Relaxed structures: P-6m2 WC(10-10) on I4/mmm La2O2Te(101)

14 cells of WC(10-10) on 4 of La2O2Te(101), with [1-21-1] along [13-1]; the film is strained by +0.9% and −3.0% in the plane and +0.7% along its normal. The learned potential PET-MAD placed the film on the substrate, for up to three pairs of terminations. DFT then relaxed up to 6 Å on each side of the interface, with the rest of the substrate held and the rest of the film rigid, and the same atoms of each slab alone.

The interface (70 C, 40 La, 40 O, 20 Te and 70 W atoms), relaxed in r2SCAN+rVV10:
240
Lattice="-6.1695 6.8511 0 -10.2825 -6.8511 0 0 0 44.8" pbc="T T F"
La -10.283 -6.447 6.694
La -12.339 0.404 6.694
La -8.226 0.404 6.694
La -4.113 0.404 6.694
O -8.226 -5.447 6.831
O -10.283 1.404 6.831
O -6.17 1.404 6.831
O -2.057 1.404 6.831
Te -14.395 -2.043 7.754
Te -10.282 -2.043 7.754
Te -6.169 -2.043 7.754
Te -8.225 4.809 7.754
O -10.282 -5.718 8.794
O -12.339 1.133 8.794
O -8.226 1.133 8.794
O -4.113 1.133 8.794
La -12.339 -4.548 9.046
La -8.226 -4.548 9.046
La -10.282 2.303 9.046
La -6.169 2.303 9.046
La -12.339 -0.612 10.429
La -8.226 -0.612 10.429
La -4.113 -0.612 10.429
La -6.17 6.239 10.429
O -14.396 0.578 10.73
O -10.283 0.578 10.73
O -6.17 0.578 10.73
O -2.057 0.578 10.73
Te -10.282 -3.147 11.703
Te -6.169 -3.147 11.703
Te -8.226 3.704 11.703
Te -4.113 3.704 11.703
O -12.339 -0.03 12.684
O -8.226 -0.03 12.684
O -4.113 -0.03 12.684
O -6.169 6.821 12.684
La -14.396 1.11 13.042
La -10.282 1.11 13.042
La -6.169 1.11 13.042
La -2.057 1.11 13.042
La -12.339 -1.788 14.286
La -8.226 -1.788 14.286
La -4.113 -1.788 14.286
La -6.169 5.063 14.286
O -14.396 -0.648 14.645
O -10.282 -0.648 14.645
O -6.169 -0.648 14.645
O -2.057 -0.648 14.645
Te -10.282 -4.382 15.626
Te -12.339 2.469 15.626
Te -8.226 2.469 15.626
Te -4.113 2.469 15.626
O -12.339 -1.265 16.607
O -8.226 -1.265 16.607
O -4.113 -1.265 16.607
O -6.169 5.586 16.607
La -14.396 -0.125 16.966
La -10.282 -0.125 16.966
La -6.169 -0.125 16.966
La -2.057 -0.125 16.966
La -12.339 -3.023 18.21
La -8.226 -3.023 18.21
La -10.282 3.829 18.21
La -6.169 3.829 18.21
O -14.396 -1.882 18.569
O -10.282 -1.882 18.569
O -6.169 -1.882 18.569
O -8.226 4.969 18.569
Te -10.282 -5.617 19.549
Te -12.339 1.235 19.549
Te -8.226 1.235 19.549
Te -4.113 1.235 19.549
O -12.333 -2.496 20.508
O -8.222 -2.497 20.512
O -4.115 -2.496 20.51
O -6.168 4.356 20.509
La -14.391 -1.355 20.877
La -10.278 -1.358 20.887
La -2.057 -1.352 20.874
La -6.168 -1.345 20.871
La -12.328 -4.222 22.235
La -6.168 2.638 22.241
La -8.212 -4.205 22.259
La -10.288 2.657 22.267
O -10.27 -3.081 22.471
O -6.17 -3.052 22.47
O -8.227 3.784 22.462
O -4.103 3.776 22.456
Te -10.249 -6.772 23.497
Te -12.323 0.065 23.517
Te -8.264 0.095 23.503
Te -4.099 0.095 23.475
O -12.341 -3.448 24.381
O -8.207 -3.387 24.407
O -10.286 3.511 24.403
O -6.161 3.451 24.371
La -6.174 -2.356 24.723
La -8.215 4.429 24.723
La -4.092 4.37 24.727
La -10.272 -2.51 24.771
C -10.553 -3.789 27.364
C -6.733 -2.833 27.398
C -13.062 -2.317 27.386
C -2.93 -1.843 27.382
C -9.254 -1.355 27.355
C -15.562 -0.883 27.386
C -5.447 -0.394 27.378
C -11.743 0.109 27.448
C -1.614 0.597 27.432
C -7.92 1.107 27.448
C -4.103 2.099 27.401
C -6.61 3.557 27.411
C -8.065 -5.271 27.453
C -10.411 2.564 27.458
W -3.524 0.121 28.047
W -9.983 -5.748 28.055
W -12.471 -4.287 28.056
W -8.657 -3.306 28.067
W -4.827 -2.327 28.091
W -11.162 -1.838 28.091
W -7.341 -0.863 28.064
W -13.664 -0.368 28.074
W -9.832 0.6 28.072
W -6.004 1.576 28.061
W -12.327 2.078 28.079
W -8.501 3.043 28.093
W -4.693 4.028 28.1
W -7.187 5.503 28.086
C -9.322 -4.531 29.774
C -5.501 -3.554 29.791
C -11.817 -3.068 29.777
C -7.996 -2.087 29.774
C -14.311 -1.593 29.787
C -4.175 -1.103 29.776
C -10.489 -0.616 29.784
C -0.354 -0.126 29.778
C -6.672 0.362 29.773
C -12.988 0.85 29.786
C -2.856 1.342 29.765
C -9.171 1.824 29.791
C -5.356 2.806 29.782
C -7.849 4.28 29.79
W -11.229 -5.021 30.618
W -7.41 -4.042 30.625
W -9.904 -2.577 30.625
W -6.087 -1.595 30.624
W -12.402 -1.109 30.628
W -2.267 -0.614 30.623
W -8.582 -0.13 30.624
W -14.899 0.363 30.624
W -4.764 0.852 30.618
W -11.079 1.339 30.628
W -7.262 2.318 30.626
W -3.442 3.296 30.625
W -9.759 3.79 30.631
W -5.939 4.767 30.631
C -8.068 -5.267 32.309
C -10.565 -3.799 32.309
C -6.746 -2.82 32.309
C -13.063 -2.331 32.309
C -2.927 -1.842 32.309
C -9.243 -1.352 32.309
C -15.56 -0.863 32.309
C -5.424 -0.374 32.309
C -11.741 0.116 32.309
C -1.605 0.605 32.309
C -7.921 1.094 32.309
C -4.102 2.073 32.309
C -10.418 2.563 32.309
C -6.599 3.541 32.309
W -9.98 -5.754 33.158
W -12.477 -4.286 33.158
W -8.658 -3.307 33.158
W -4.839 -2.328 33.158
W -11.155 -1.839 33.158
W -7.336 -0.86 33.158
W -13.653 -0.371 33.158
W -3.517 0.118 33.158
W -9.833 0.608 33.158
W -6.014 1.587 33.158
W -12.331 2.076 33.158
W -8.511 3.055 33.158
W -4.692 4.033 33.158
W -7.189 5.502 33.158
C -9.32 -4.532 34.841
C -5.501 -3.553 34.841
C -11.817 -3.064 34.841
C -7.998 -2.085 34.841
C -14.314 -1.596 34.841
C -4.179 -1.107 34.841
C -10.495 -0.617 34.841
C -0.359 -0.128 34.841
C -6.676 0.362 34.841
C -12.992 0.851 34.841
C -2.857 1.34 34.841
C -9.173 1.83 34.841
C -5.354 2.808 34.841
C -7.851 4.277 34.841
W -11.23 -5.018 35.704
W -7.411 -4.039 35.704
W -9.908 -2.571 35.704
W -6.089 -1.593 35.704
W -12.405 -1.103 35.704
W -2.269 -0.614 35.704
W -8.586 -0.124 35.704
W -14.902 0.365 35.704
W -4.766 0.854 35.704
W -11.083 1.344 35.704
W -7.264 2.322 35.704
W -3.445 3.301 35.704
W -9.761 3.791 35.704
W -5.942 4.769 35.704
C -8.075 -5.264 37.409
C -10.572 -3.795 37.409
C -6.753 -2.817 37.409
C -13.069 -2.328 37.409
C -2.933 -1.838 37.409
C -9.25 -1.349 37.409
C -15.566 -0.859 37.409
C -5.431 -0.37 37.409
C -11.747 0.119 37.409
C -1.611 0.609 37.409
C -7.928 1.098 37.409
C -4.109 2.077 37.409
C -10.425 2.566 37.409
C -6.606 3.545 37.409
W -9.983 -5.751 38.157
W -12.481 -4.283 38.157
W -8.661 -3.304 38.157
W -4.842 -2.325 38.157
W -11.159 -1.836 38.157
W -7.339 -0.857 38.157
W -13.656 -0.368 38.157
W -3.52 0.122 38.157
W -9.836 0.611 38.157
W -6.017 1.59 38.157
W -12.334 2.079 38.157
W -8.514 3.058 38.157
W -4.695 4.037 38.157
W -7.192 5.505 38.157

The strained slab of P-6m2 WC(10-10) alone (70 C and 70 W atoms), relaxed in r2SCAN+rVV10:
140
Lattice="-6.1695 6.8511 0 -10.2825 -6.8511 0 0 0 24" pbc="T T F"
C -8.066 -5.263 6.628
C -10.563 -3.795 6.628
C -6.744 -2.817 6.628
C -13.06 -2.327 6.628
C -2.925 -1.838 6.628
C -9.241 -1.349 6.628
C -15.558 -0.859 6.628
C -5.422 -0.37 6.628
C -11.738 0.12 6.628
C -1.603 0.609 6.628
C -7.919 1.098 6.628
C -4.1 2.077 6.628
C -10.416 2.566 6.628
C -6.597 3.545 6.628
W -9.976 -5.753 7.26
W -12.473 -4.284 7.26
W -8.654 -3.306 7.26
W -4.834 -2.327 7.26
W -11.151 -1.838 7.26
W -7.332 -0.859 7.26
W -13.648 -0.37 7.26
W -3.512 0.12 7.26
W -9.829 0.609 7.26
W -6.01 1.588 7.26
W -12.326 2.077 7.26
W -8.507 3.056 7.26
W -4.688 4.035 7.26
W -7.185 5.503 7.26
C -9.315 -4.529 8.974
C -5.496 -3.55 8.974
C -11.812 -3.061 8.974
C -7.993 -2.082 8.974
C -14.309 -1.593 8.974
C -4.174 -1.104 8.974
C -10.49 -0.614 8.974
C -0.354 -0.125 8.974
C -6.671 0.364 8.974
C -12.987 0.854 8.974
C -2.852 1.343 8.974
C -9.168 1.833 8.974
C -5.349 2.811 8.974
C -7.846 4.279 8.974
W -11.224 -5.019 9.815
W -7.405 -4.04 9.815
W -9.902 -2.572 9.815
W -6.083 -1.593 9.815
W -12.399 -1.104 9.815
W -2.264 -0.614 9.815
W -8.58 -0.125 9.815
W -14.897 0.364 9.815
W -4.761 0.854 9.815
W -11.077 1.343 9.815
W -7.258 2.322 9.815
W -3.439 3.3 9.815
W -9.755 3.79 9.815
W -5.936 4.769 9.815
C -8.065 -5.264 11.499
C -10.562 -3.796 11.499
C -6.743 -2.817 11.499
C -13.059 -2.328 11.499
C -2.924 -1.839 11.499
C -9.24 -1.349 11.499
C -15.557 -0.86 11.499
C -5.421 -0.371 11.499
C -11.737 0.119 11.499
C -1.602 0.608 11.499
C -7.918 1.097 11.499
C -4.099 2.076 11.499
C -10.415 2.566 11.499
C -6.596 3.544 11.499
W -9.977 -5.751 12.348
W -12.474 -4.283 12.348
W -8.655 -3.304 12.348
W -4.836 -2.325 12.348
W -11.152 -1.836 12.348
W -7.333 -0.857 12.348
W -13.65 -0.368 12.348
W -3.514 0.121 12.348
W -9.83 0.611 12.348
W -6.011 1.59 12.348
W -12.328 2.079 12.348
W -8.508 3.058 12.348
W -4.689 4.036 12.348
W -7.186 5.504 12.348
C -9.317 -4.529 14.031
C -5.498 -3.55 14.031
C -11.814 -3.061 14.031
C -7.995 -2.082 14.031
C -14.311 -1.593 14.031
C -4.176 -1.104 14.031
C -10.492 -0.614 14.031
C -0.356 -0.125 14.031
C -6.673 0.364 14.031
C -12.989 0.854 14.031
C -2.854 1.343 14.031
C -9.17 1.833 14.031
C -5.351 2.811 14.031
C -7.848 4.279 14.031
W -11.227 -5.015 14.894
W -7.407 -4.036 14.894
W -9.905 -2.568 14.894
W -6.085 -1.59 14.894
W -12.402 -1.1 14.894
W -2.266 -0.611 14.894
W -8.583 -0.122 14.894
W -14.899 0.368 14.894
W -4.763 0.857 14.894
W -11.08 1.347 14.894
W -7.261 2.325 14.894
W -3.441 3.304 14.894
W -9.758 3.793 14.894
W -5.939 4.772 14.894
C -8.072 -5.261 16.599
C -10.569 -3.793 16.599
C -6.75 -2.814 16.599
C -13.066 -2.325 16.599
C -2.93 -1.835 16.599
C -9.247 -1.346 16.599
C -15.563 -0.857 16.599
C -5.428 -0.367 16.599
C -11.744 0.122 16.599
C -1.608 0.612 16.599
C -7.925 1.101 16.599
C -4.106 2.08 16.599
C -10.422 2.569 16.599
C -6.603 3.548 16.599
W -9.98 -5.748 17.347
W -12.477 -4.28 17.347
W -8.658 -3.301 17.347
W -4.839 -2.322 17.347
W -11.155 -1.833 17.347
W -7.336 -0.854 17.347
W -13.653 -0.365 17.347
W -3.517 0.125 17.347
W -9.833 0.614 17.347
W -6.014 1.593 17.347
W -12.331 2.082 17.347
W -8.511 3.061 17.347
W -4.692 4.039 17.347
W -7.189 5.508 17.347
